Relaxed surfaces of SnMoO4 (Pnma)

Miller indices refer to the conventional cell with roughly a = 9.1 Å, b = 5.8 Å, c = 7.6 Å. A slab's termination, or an adsorbate's site, needn't be the most stable one. Unless it was free, the lattice is the bulk crystal's, which may come from another functional.

A (101) slab (8 Mo, 32 O and 8 Sn atoms), relaxed in r2SCAN:
48
Lattice="5.9603 0 0 0 11.9876 0 0 0 25.7276" pbc="T T F"
O 1.49 0.564 7.341
O 0.011 10.1 7.525
O 2.969 10.1 7.525
Sn 1.49 2.859 7.808
Mo 1.49 10.955 8.042
Sn 4.47 8.703 8.1
O 1.49 7.366 8.301
O 3.008 2.184 9.129
O 5.933 2.184 9.129
O 1.49 4.666 9.22
Mo 1.49 6.366 9.697
O 1.49 11.089 9.797
O 4.47 9.703 10
Mo 4.47 2.549 10.085
O 4.47 4.238 10.534
O 0.001 6.761 10.629
O 2.979 6.761 10.629
O 4.47 1.533 11.51
Sn 1.49 0.255 11.718
Mo 4.47 9.946 11.754
Sn 4.47 6.012 11.942
O 3.007 10.824 12.262
O 5.933 10.824 12.262
O 4.47 8.417 12.582
O 1.49 5.547 13.146
O 0.027 3.139 13.466
O 2.953 3.139 13.466
Sn 1.49 7.951 13.785
Sn 4.47 1.72 14.009
Mo 1.49 4.017 13.974
O 1.49 0.443 14.218
O 2.981 7.203 15.098
O 5.959 7.203 15.098
O 1.49 9.726 15.194
Mo 1.49 11.414 15.643
O 1.49 4.26 15.728
O 4.47 2.874 15.931
Mo 4.47 7.598 16.031
O 4.47 9.298 16.507
O 0.028 11.779 16.599
O 2.953 11.779 16.599
O 4.47 6.598 17.426
Sn 1.49 5.26 17.627
Mo 4.47 3.008 17.685
Sn 4.47 11.105 17.92
O 2.991 3.864 18.203
O 5.949 3.864 18.203
O 4.47 1.412 18.387

A (111) slab (12 Mo, 48 O and 12 Sn atoms), relaxed in r2SCAN with the first 28 atoms held:
72
Lattice="9.8865 0 0 3.5933 10.2028 0 0 0 28.1879" pbc="T T F"
O 5.982 1.259 11.497
Sn 11.424 4.971 11.737
Sn 7.456 4.352 12.244
O 10.926 3 12.415
O 3.011 8.065 12.483
O 3.34 4.666 13.116
Mo 5.874 0.694 13.188
O 1.308 0.298 13.301
O 10.596 9.586 13.461
O 4.212 0.167 13.57
O 6.131 5.199 13.7
Sn 6.481 8.689 13.695
Mo 0.931 1.925 13.836
O 9.035 5.052 13.961
O 6.251 2.055 14.227
Mo 4.469 5.182 14.352
O 9.155 1.908 14.487
Sn 12.399 8.621 14.492
O 11.074 6.941 14.618
O 8.284 7.724 14.727
O 4.092 6.809 14.887
Mo 9.412 6.413 15
O 2.059 2.441 15.072
O 5.982 9.245 15.705
O 4.361 4.107 15.773
Sn 7.831 2.755 15.944
Sn 3.862 2.136 16.451
O 9.304 5.849 16.691
O 9.671 3.43 7.523
Sn 4.623 7.106 7.89
O 4.516 5.042 8.171
O 6.34 7.131 9.035
Mo 9.553 2.886 9.121
O 4.813 2.336 9.155
O 9.202 7.351 9.295
O 0.935 1.616 9.404
O 7.879 2.249 9.413
Sn 6.453 0.703 9.459
Mo 4.471 3.991 9.623
O 3.318 7.252 9.647
Mo 7.736 7.486 10.14
O 9.822 4.247 10.225
O 2.845 3.986 10.353
O 11.886 9.742 10.413
Sn 2.453 0.936 10.698
O 7.617 9.166 10.694
O 4.826 9.394 10.665
O 5.625 4.536 10.809
Mo 3.249 8.611 10.81
O 7.75 6.357 11.556
O 7.536 0.75 16.632
O 9.662 2.571 17.379
Mo 5.744 8.699 17.378
Sn 2.946 6.171 17.49
O 4.167 7.916 17.523
O 11.263 8.144 17.494
O 2.555 3.121 17.835
O 6.994 7.568 17.775
O 5.464 2.861 17.963
Mo 11.143 9.824 18.048
O 5.675 10.058 18.541
Mo 10.815 3.116 18.565
Sn 8.833 6.404 18.729
O 7.407 4.858 18.775
O 4.464 5.492 18.784
O 9.677 9.959 18.893
O 10.473 4.771 19.033
Mo 5.733 4.221 19.067
O 12.54 10.179 19.152
O 0.884 2.065 20.017
Sn 0.777 0.001 20.298
O 5.615 3.677 20.665

A (001) slab (8 Mo, 32 O and 8 Sn atoms), relaxed in r2SCAN:
48
Lattice="5.9603 0 0 0 9.0268 0 0 0 31.5777" pbc="T T F"
Sn 4.47 8.728 7.491
O 0.021 1.11 7.835
O 2.959 1.11 7.835
Mo 1.49 1.502 8.798
O 1.49 3.189 9.22
O 4.47 8.246 9.52
O 1.49 0.534 10.24
O 4.47 5.724 10.909
Sn 1.49 4.617 11.105
Mo 4.47 7.426 11.121
O 0.001 3.217 11.725
O 2.98 3.217 11.725
O 3.005 7.858 12.03
O 5.935 7.858 12.03
Sn 1.49 0.247 12.588
Mo 4.47 3.011 12.688
O 4.47 1.358 13.257
O 1.49 5.165 13.411
O 4.47 4.092 14.073
O 1.49 7.869 14.445
Mo 1.49 6.152 14.846
Sn 4.47 8.928 15.269
O 0.027 1.327 15.758
O 2.953 1.327 15.758
O 0.027 5.84 15.82
O 2.953 5.84 15.82
Sn 4.47 4.414 16.309
Mo 1.49 1.639 16.731
O 1.49 3.356 17.132
O 4.47 8.606 17.505
O 1.49 0.652 18.167
O 4.47 5.871 18.321
Mo 4.47 7.524 18.89
Sn 1.49 4.761 18.989
O 3.005 3.345 19.547
O 5.935 3.345 19.547
O 0.001 7.73 19.853
O 2.98 7.73 19.853
Sn 1.49 0.103 20.473
Mo 4.47 2.913 20.457
O 4.47 1.21 20.669
O 1.49 5.048 21.338
O 4.47 3.733 22.058
O 1.49 7.703 22.358
Mo 1.49 6.015 22.779
O 0.021 5.623 23.743
O 2.959 5.623 23.743
Sn 4.47 4.215 24.087

A (211) slab (16 Mo, 64 O and 16 Sn atoms), relaxed in r2SCAN with the first 48 atoms held:
96
Lattice="9.8865 0 0 -2.6998 13.1125 0 0 0 29.392" pbc="T T F"
Mo 4.524 1.305 11.592
O 6.934 4.132 11.79
O -0.042 1.303 12.004
O 2.862 1.08 12.204
O 6.604 7.555 12.281
O 3.282 11.088 12.437
O -0.162 4.45 12.514
O 2.742 4.227 12.714
O 5.653 1.398 12.928
Mo 8.062 4.225 13.126
Sn 0.187 7.757 13.629
O 4.303 8.681 13.695
O -1.392 9.6 13.837
Sn 1.537 1.415 13.855
O 4.781 5.805 13.942
Mo 3.174 10.011 13.857
O -1.661 12.443 13.864
O 1.512 9.389 14.05
Sn 7.456 0.666 14.136
O 7.954 2.751 14.127
Mo 3.119 5.182 14.135
O 7.685 5.594 14.154
O 1.991 6.512 14.297
Sn 6.106 7.437 14.362
Mo -1.769 10.969 14.865
O 3.34 0.683 15.063
O 3.551 10.966 15.277
O 6.455 10.743 15.477
O 3.011 4.105 15.555
O -0.311 7.639 15.71
O 6.131 1.001 15.788
O 9.035 0.778 15.988
O -0.641 11.061 16.202
Mo 4.469 0.776 16.4
Sn 6.481 4.308 16.903
O 0.709 5.232 16.968
O 4.901 6.15 17.111
Mo -0.419 6.562 17.13
O 4.632 8.994 17.138
Sn 5.131 11.078 17.129
O 1.188 2.356 17.215
O 7.805 5.939 17.323
Mo 9.412 1.733 17.408
O 4.092 2.145 17.428
Sn 1.162 10.329 17.41
O 1.661 12.414 17.401
O 8.284 3.063 17.571
Sn 2.512 3.988 17.636
O 8.374 3.28 7.248
O 7.933 6.066 7.173
Sn 7.86 8.098 7.472
Mo 7.948 4.587 8.218
O -0.207 7.973 8.489
O 2.63 7.92 8.735
O 6.304 4.325 8.907
O -0.179 1.332 9.223
O 6.784 7.736 9.341
O -0.787 4.8 9.568
Mo 1.189 8.014 9.622
Sn 3.735 11.3 10.313
O -1.721 12.126 10.446
O 1.213 9.573 10.508
Mo 9.592 0.306 10.568
O 4.615 2.783 10.607
Sn 5.223 4.801 10.609
O 2.195 13.007 10.613
Sn 1.018 4.439 10.689
O 5.216 12.735 10.688
O 1.143 6.6 10.755
Mo 6.815 8.639 10.886
O 5.585 9.854 10.918
O -1.476 9.395 10.985
Sn -0.222 11.057 11.506
Mo 4.767 7.534 18.193
O 6.984 10.455 18.39
O -0.255 7.469 18.64
O 9.352 0.693 18.852
O 6.05 4.231 18.97
O -0.129 10.93 19.024
O 3.339 7.331 19.091
O 2.785 10.485 19.075
O 6.224 7.614 19.276
Mo -1.756 10.616 19.7
Sn 3.164 0.756 19.861
O 6.959 1.671 20.041
Sn 7.97 7.07 20.235
Mo 5.9 3.055 20.329
O 4.183 2.449 20.469
O 4.791 11.985 20.53
Mo 3.092 11.357 20.575
O -1.714 9.11 20.669
O -2.165 11.976 20.718
O 1.903 12.734 20.733
Sn 8.712 0.519 20.904
O 6.377 3.827 21.76
O 2.912 10.306 21.884

A (102) slab (12 Mo, 48 O and 12 Sn atoms), relaxed in r2SCAN with the first 34 atoms held:
72
Lattice="5.9603 0 0 0 19.7016 0 0 0 28.4464" pbc="T T F"
Mo 1.49 7.31 11.681
Mo 1.49 2.469 11.874
O 4.47 0.246 12.007
Sn 1.49 15.765 11.997
O 3.002 14.248 12.094
O 5.939 14.248 12.094
O 4.47 17.077 12.233
Sn 1.49 11.139 12.684
O 0.022 2.594 12.882
O 2.958 2.594 12.882
O 4.47 5.703 13.222
O 1.49 6.929 13.391
O 3.002 10.038 13.73
O 5.939 10.038 13.73
Sn 4.47 1.493 13.928
O 1.49 15.256 14.379
O 0.022 18.085 14.518
O 2.958 18.085 14.518
O 1.49 12.386 14.606
Sn 4.47 16.569 14.616
Mo 4.47 10.163 14.738
Mo 4.47 5.322 14.931
O 1.49 0.774 15.052
O 4.47 3.586 15.174
Mo 1.49 18.739 15.295
Mo 1.49 13.899 15.488
Sn 1.49 7.493 15.611
O 4.47 11.676 15.621
O 3.002 5.977 15.708
O 5.939 5.977 15.708
O 4.47 8.806 15.847
Sn 1.49 2.868 16.298
O 0.022 14.024 16.496
O 2.958 14.024 16.496
O 0.024 14.939 7.291
O 2.957 14.939 7.291
Sn 4.47 13.503 7.515
O 1.49 17.36 7.865
Mo 1.49 15.638 8.059
Sn 1.49 19.444 9.101
O 4.47 13.898 9.566
O 1.49 15.227 9.757
O 3.012 18.345 10.1
O 5.929 18.345 10.1
O 1.49 3.793 10.788
O 0.011 6.645 10.916
O 2.969 6.645 10.916
O 1.49 0.938 10.971
Sn 4.47 5.186 11.11
Mo 4.47 18.44 11.127
Mo 4.47 13.574 11.335
O 1.49 9.033 11.479
O 4.47 11.893 11.618
O 4.47 17.105 16.83
O 1.49 18.382 17.026
O 2.994 1.74 17.339
O 5.946 1.74 17.339
Sn 4.47 12.905 17.499
O 1.49 6.91 18.038
O 1.49 4.07 18.225
Mo 4.47 1.776 18.342
Mo 4.47 16.674 18.535
O 4.47 14.947 18.71
Mo 1.49 5.576 19.123
Sn 1.49 18.789 19.145
O 4.47 0.354 19.294
O 2.986 17.311 19.307
O 5.955 17.311 19.307
O 4.47 3.221 19.402
O 0.02 5.631 20.162
O 2.96 5.631 20.162
Sn 4.47 4.511 21.063
